Relaxed structures: Im-3m Na(110) on I4/mcm Mo5Si3(110)

8 cells of Na(110) on 3 of Mo5Si3(110), with [1-1-3] along [1-1-1]; the film is strained by +4.5% and −3.4% in the plane and −0.7% along its normal. The learned potential PET-MAD placed the film on the substrate, for up to three pairs of terminations. DFT then relaxed up to 6 Å on each side of the interface, with the rest of the substrate held and the rest of the film rigid, and the same atoms of each slab alone.

The interface (Mo60Na32Si36), relaxed in r2SCAN+rVV10:
128
Lattice="-2.446 6.8119 0 -12.2299 -6.8119 0 0 0 38.4" pbc="T T F"
Si -11.011 0 7.303
Si -6.119 0 7.303
Si -1.227 0 7.303
Si -12.22 -3.41 8.19
Si -7.329 -3.41 8.19
Si -4.883 3.402 8.19
Mo -9.757 -4.761 8.252
Mo -9.808 -2.048 8.255
Mo -4.916 -2.048 8.255
Mo -7.311 2.051 8.252
Mo -2.419 2.051 8.252
Mo -2.47 4.764 8.255
Mo -12.13 -5.793 9.167
Mo -12.327 -1.023 9.172
Mo -7.435 -1.023 9.172
Mo -2.543 -1.023 9.172
Mo -9.684 1.019 9.167
Mo -4.792 1.019 9.167
Mo -13.442 -3.414 10.554
Mo -11.017 -3.397 10.559
Mo -8.55 -3.414 10.554
Mo -6.125 -3.397 10.559
Si -9.813 -1.108 10.564
Si -4.921 -1.108 10.564
Si -12.201 1.111 10.563
Si -7.309 1.111 10.563
Si -2.417 1.111 10.563
Mo -6.105 3.398 10.554
Mo -3.679 3.414 10.559
Si -2.475 5.704 10.564
Mo -12.231 -5.81 11.904
Mo -12.229 -1 11.905
Mo -7.337 -1 11.905
Mo -2.445 -1 11.905
Mo -9.785 1.002 11.904
Mo -4.893 1.002 11.904
Si -12.23 -3.406 12.821
Si -7.338 -3.406 12.821
Si -4.892 3.406 12.821
Mo -9.784 -4.764 12.946
Mo -9.784 -2.048 12.946
Mo -4.892 -2.048 12.946
Mo -7.338 2.048 12.946
Mo -2.446 2.048 12.946
Mo -2.446 4.764 12.946
Si -13.453 0 13.948
Si -11.007 0 13.948
Si -8.561 0 13.948
Si -6.115 0 13.948
Si -3.669 0 13.948
Si -1.223 0 13.948
Mo -12.23 -4.764 14.95
Mo -12.23 -2.048 14.95
Mo -7.338 -2.048 14.95
Mo -9.784 2.048 14.95
Mo -4.892 2.048 14.95
Mo -4.892 4.764 14.95
Si -9.785 -3.406 15.068
Si -7.337 3.406 15.067
Si -2.446 3.407 15.06
Mo -9.782 -1.008 16.008
Mo -4.888 -1.008 16.006
Mo -12.234 1.009 16.011
Mo -7.345 1.011 16.004
Mo -2.453 1.012 16.002
Mo -2.438 5.8 16.001
Si -12.222 -5.71 17.324
Si -12.239 -1.113 17.339
Si -7.361 -1.104 17.327
Si -2.444 -1.114 17.315
Si -9.775 1.11 17.335
Si -4.89 1.122 17.331
Mo -3.648 3.4 17.341
Mo -1.242 3.414 17.343
Mo -10.99 -3.41 17.356
Mo -8.578 -3.399 17.354
Mo -8.542 3.396 17.354
Mo -6.133 3.413 17.353
Mo -4.954 -0.993 18.713
Mo -2.403 0.98 18.718
Mo -2.49 5.822 18.745
Mo -9.83 -0.98 18.754
Mo -12.192 0.988 18.753
Mo -7.286 0.99 18.751
Mo -12.186 -4.688 19.578
Mo -7.382 -2.092 19.599
Mo -12.305 -2.034 19.642
Mo -4.827 2.037 19.634
Mo -9.726 2.068 19.623
Mo -4.913 4.741 19.585
Si -9.782 -3.4 19.731
Si -7.309 3.418 19.74
Si -2.454 3.38 19.72
Si -3.651 -0.063 20.631
Si -8.53 -0.019 20.691
Si -13.547 0.073 20.696
Na -5.977 -0.314 22.099
Na -11.057 0.066 22.075
Na -1.532 0.875 22.1
Na -1.988 4.629 22.374
Na -11.145 -4.126 22.452
Na -8.52 -2.44 22.488
Na -8.279 2.332 22.451
Na -5.36 3.881 22.471
Na -11.495 -6.351 25.232
Na -8.298 -0.145 25.269
Na -5.192 1.521 25.278
Na -8.533 -4.507 25.425
Na -5.535 -2.641 25.44
Na -11.278 -1.989 25.375
Na -2.415 -1.019 25.375
Na -2.067 3.044 25.465
Na -11.452 -4.064 28.293
Na -8.394 -2.361 28.293
Na -5.337 -0.658 28.293
Na -11.146 0.194 28.293
Na -2.28 1.045 28.293
Na -8.089 1.897 28.293
Na -5.031 3.6 28.293
Na -1.974 5.303 28.293
Na -11.605 -6.189 31.228
Na -8.547 -4.486 31.228
Na -5.49 -2.783 31.228
Na -11.299 -1.931 31.228
Na -2.432 -1.08 31.228
Na -8.241 -0.228 31.228
Na -5.184 1.475 31.228
Na -2.126 3.178 31.228

The strained slab of Im-3m Na(110) alone (Na32), relaxed in r2SCAN+rVV10:
32
Lattice="-2.446 6.8119 0 -12.2299 -6.8119 0 0 0 22.4" pbc="T T F"
Na -11.441 -4.07 6.842
Na -8.391 -2.348 6.837
Na -5.337 -0.646 6.838
Na -11.143 0.193 6.846
Na -2.273 1.055 6.833
Na -8.091 1.904 6.836
Na -5.045 3.602 6.833
Na -1.975 5.298 6.831
Na -11.607 -6.189 9.711
Na -8.55 -4.471 9.714
Na -5.481 -2.787 9.708
Na -11.294 -1.923 9.709
Na -2.432 -1.073 9.704
Na -8.236 -0.221 9.717
Na -5.181 1.478 9.707
Na -2.126 3.187 9.71
Na -11.467 -4.055 12.634
Na -8.409 -2.352 12.634
Na -5.352 -0.649 12.634
Na -11.161 0.202 12.634
Na -2.294 1.054 12.634
Na -8.103 1.905 12.634
Na -5.046 3.608 12.634
Na -1.988 5.311 12.634
Na -11.619 -6.18 15.569
Na -8.562 -4.477 15.569
Na -5.504 -2.774 15.569
Na -11.314 -1.923 15.569
Na -2.447 -1.071 15.569
Na -8.256 -0.22 15.569
Na -5.199 1.483 15.569
Na -2.141 3.186 15.569

The interface (Mo60Na32Si36), relaxed in r2SCAN+rVV10:
128
Lattice="-2.446 6.8119 0 -12.2299 -6.8119 0 0 0 38.4" pbc="T T F"
Si -13.458 0.002 7.333
Si -11.011 0.005 7.326
Si -8.566 0.002 7.333
Si -6.119 0.005 7.326
Si -3.674 0.002 7.333
Si -1.227 0.005 7.326
Si -12.229 -3.405 8.347
Si -7.337 -3.405 8.347
Si -4.891 3.407 8.347
Mo -9.782 -4.747 8.361
Mo -9.786 -2.057 8.36
Mo -4.894 -2.057 8.36
Mo -7.336 2.065 8.361
Mo -2.444 2.065 8.361
Mo -2.448 4.755 8.36
Mo -12.233 -5.776 9.338
Mo -12.229 -1.035 9.339
Mo -7.337 -1.035 9.339
Mo -2.445 -1.035 9.339
Mo -9.787 1.036 9.338
Mo -4.895 1.036 9.338
Mo -11.012 -3.405 10.734
Mo -8.561 -3.407 10.734
Mo -6.12 -3.405 10.734
Si -9.782 -1.106 10.721
Si -4.89 -1.106 10.721
Si -12.234 1.108 10.72
Si -7.342 1.108 10.72
Si -2.45 1.108 10.72
Mo -6.115 3.405 10.734
Mo -3.674 3.407 10.734
Mo -1.223 3.405 10.734
Si -2.444 5.706 10.721
Mo -12.23 -5.809 12.086
Mo -12.229 -1.002 12.085
Mo -7.337 -1.002 12.085
Mo -2.445 -1.002 12.085
Mo -9.784 1.003 12.086
Mo -4.892 1.003 12.086
Si -12.23 -3.406 12.994
Si -7.338 -3.406 12.994
Si -4.892 3.406 12.994
Mo -9.784 -4.764 13.119
Mo -9.784 -2.048 13.119
Mo -4.892 -2.048 13.119
Mo -7.338 2.048 13.119
Mo -2.446 2.048 13.119
Mo -2.446 4.764 13.119
Si -13.453 0 14.121
Si -11.007 0 14.121
Si -8.561 0 14.121
Si -6.115 0 14.121
Si -3.669 0 14.121
Si -1.223 0 14.121
Mo -12.221 -4.768 15.123
Mo -12.233 -2.041 15.145
Mo -7.347 -2.044 15.123
Mo -9.781 2.041 15.145
Mo -4.885 2.043 15.128
Mo -4.899 4.769 15.129
Si -9.784 -3.406 15.233
Si -7.338 3.406 15.226
Si -2.446 3.406 15.226
Mo -9.777 -0.998 16.206
Mo -4.884 -1 16.193
Mo -12.237 0.998 16.206
Mo -7.349 1.006 16.195
Mo -2.454 1 16.193
Mo -2.434 5.806 16.195
Si -12.238 -5.693 17.489
Mo -10.99 -3.401 17.518
Mo -8.577 -3.41 17.519
Mo -6.097 -3.395 17.508
Si -12.216 -1.118 17.526
Si -7.331 -1.12 17.488
Si -2.425 -1.13 17.498
Si -9.796 1.116 17.527
Si -4.912 1.129 17.498
Mo -6.132 3.405 17.509
Mo -3.651 3.406 17.509
Mo -1.24 3.394 17.508
Mo -4.853 -1.004 18.83
Mo -7.36 1.019 18.842
Mo -2.484 1.003 18.83
Mo -2.422 5.791 18.842
Mo -9.766 -1.019 18.871
Mo -12.25 1.019 18.864
Mo -12.219 -4.745 19.745
Mo -12.243 -2.231 19.739
Mo -7.349 -2.064 19.743
Mo -4.887 2.141 19.749
Mo -9.772 2.235 19.737
Mo -4.899 4.672 19.749
Si -7.33 3.426 19.94
Si -2.453 3.385 19.94
Si -9.786 -3.409 19.951
Na -11.058 0.04 21.836
Na -5.008 -0.962 21.922
Na -2.353 0.968 21.926
Na -7.664 1.077 21.959
Na -2.16 5.723 21.962
Na -11.495 -3.878 22.61
Na -8.166 -2.872 22.598
Na -4.918 3.406 22.665
Na -2.107 3.068 25.235
Na -7.858 3.755 25.215
Na -11.608 -6.348 25.292
Na -2.41 -1.139 25.291
Na -8.172 -0.433 25.299
Na -5.119 1.148 25.287
Na -11.26 -1.954 25.379
Na -10.972 2.01 25.381
Na -11.431 -4.243 28.236
Na -8.374 -2.54 28.236
Na -5.317 -0.837 28.236
Na -11.126 0.014 28.236
Na -2.259 0.866 28.236
Na -8.068 1.717 28.236
Na -5.011 3.42 28.236
Na -1.953 5.123 28.236
Na -11.584 -6.368 31.172
Na -8.527 -4.665 31.172
Na -5.469 -2.962 31.172
Na -11.278 -2.111 31.172
Na -2.412 -1.259 31.172
Na -8.221 -0.408 31.172
Na -5.163 1.295 31.172
Na -2.106 2.998 31.172

The interface (Mo60Na32Si36), relaxed in r2SCAN+rVV10:
128
Lattice="-2.446 6.8119 0 -12.2299 -6.8119 0 0 0 38.4" pbc="T T F"
Si -12.227 -3.405 7.435
Si -7.335 -3.405 7.435
Si -4.889 3.407 7.435
Mo -9.783 -4.629 7.64
Mo -9.78 -2.166 7.641
Mo -4.888 -2.166 7.641
Mo -7.337 2.183 7.64
Mo -2.445 2.183 7.64
Mo -2.442 4.646 7.641
Mo -12.227 -5.754 8.499
Mo -12.227 -1.052 8.499
Mo -7.335 -1.052 8.499
Mo -2.443 -1.052 8.499
Mo -9.781 1.058 8.499
Mo -4.889 1.058 8.499
Mo -13.44 -3.406 9.847
Mo -11.02 -3.403 9.846
Mo -8.548 -3.406 9.847
Mo -6.128 -3.403 9.846
Mo -6.102 3.406 9.847
Mo -3.682 3.409 9.846
Si -9.784 -1.098 9.852
Si -4.892 -1.098 9.852
Si -12.233 1.102 9.851
Si -7.341 1.102 9.851
Si -2.449 1.102 9.851
Si -2.446 5.714 9.852
Mo -12.229 -5.803 11.185
Mo -12.228 -1.006 11.184
Mo -7.336 -1.006 11.184
Mo -2.444 -1.006 11.184
Mo -9.783 1.009 11.185
Mo -4.891 1.009 11.185
Si -12.231 -3.405 12.137
Si -7.339 -3.405 12.137
Si -4.893 3.407 12.137
Mo -9.783 -4.761 12.227
Mo -9.782 -2.049 12.228
Mo -4.89 -2.049 12.228
Mo -7.337 2.051 12.227
Mo -2.445 2.051 12.227
Mo -2.444 4.763 12.228
Si -13.453 0 13.234
Si -11.007 0 13.234
Si -8.561 0 13.234
Si -6.115 0 13.234
Si -3.669 0 13.234
Si -1.223 0 13.234
Mo -12.23 -4.764 14.236
Mo -12.23 -2.048 14.236
Mo -7.338 -2.048 14.236
Mo -9.784 2.048 14.236
Mo -4.892 2.048 14.236
Mo -4.892 4.764 14.236
Si -9.784 -3.406 14.361
Si -7.338 3.406 14.361
Si -2.446 3.406 14.361
Mo -9.774 -0.978 15.29
Mo -4.885 -0.978 15.285
Mo -12.238 0.981 15.287
Mo -7.351 0.985 15.29
Mo -2.458 0.982 15.284
Mo -2.434 5.83 15.278
Si -12.235 -5.67 16.63
Mo -10.99 -3.406 16.645
Mo -8.583 -3.412 16.644
Si -12.217 -1.142 16.634
Si -7.342 -1.131 16.628
Si -2.45 -1.141 16.622
Si -9.784 1.146 16.648
Si -4.905 1.144 16.64
Mo -8.546 3.41 16.639
Mo -6.136 3.396 16.639
Mo -3.65 3.403 16.646
Mo -1.245 3.4 16.648
Mo -2.425 5.778 17.93
Mo -9.771 -1.014 17.97
Mo -4.873 -1.014 17.955
Mo -12.251 1.015 17.972
Mo -7.36 1.015 17.996
Mo -2.467 1.015 17.966
Mo -12.217 -4.737 18.998
Si -9.774 -3.397 18.997
Mo -12.256 -2.106 18.997
Mo -7.357 -2.09 18.964
Mo -9.767 2.077 19.03
Mo -4.87 2.068 19.019
Si -7.351 3.418 18.977
Si -2.455 3.406 19.017
Mo -4.924 4.706 18.963
Si -1.208 -0.066 19.948
Si -6.111 -0.053 20.013
Si -13.477 -0.029 19.99
Si -11.033 -0.027 20.016
Si -8.561 -0.031 20.049
Si -3.646 -0.033 20.017
Na -10.434 -4.496 21.717
Na -7.042 2.329 21.672
Na -2.054 1.976 21.777
Na -7.771 -2.259 22.023
Na -4.174 4.534 21.961
Na -12.564 -1.667 22.23
Na -9.872 0.727 22.614
Na -4.786 -0.467 22.651
Na -10.308 -1.828 25.141
Na -1.495 -0.675 25.077
Na -13.001 0.87 25.09
Na -4.243 1.934 25.1
Na -13.418 -3.397 25.184
Na -7.302 0.066 25.189
Na -6.933 4.174 25.214
Na -7.575 -4.067 25.281
Na -10.475 -3.777 28.081
Na -7.418 -2.074 28.081
Na -13.227 -1.222 28.081
Na -4.36 -0.371 28.081
Na -10.169 0.481 28.081
Na -1.303 1.332 28.081
Na -7.112 2.184 28.081
Na -4.054 3.887 28.081
Na -10.628 -5.902 31.016
Na -7.57 -4.199 31.016
Na -13.379 -3.347 31.016
Na -4.513 -2.496 31.016
Na -10.322 -1.644 31.016
Na -1.455 -0.793 31.016
Na -7.264 0.059 31.016
Na -4.207 1.762 31.016
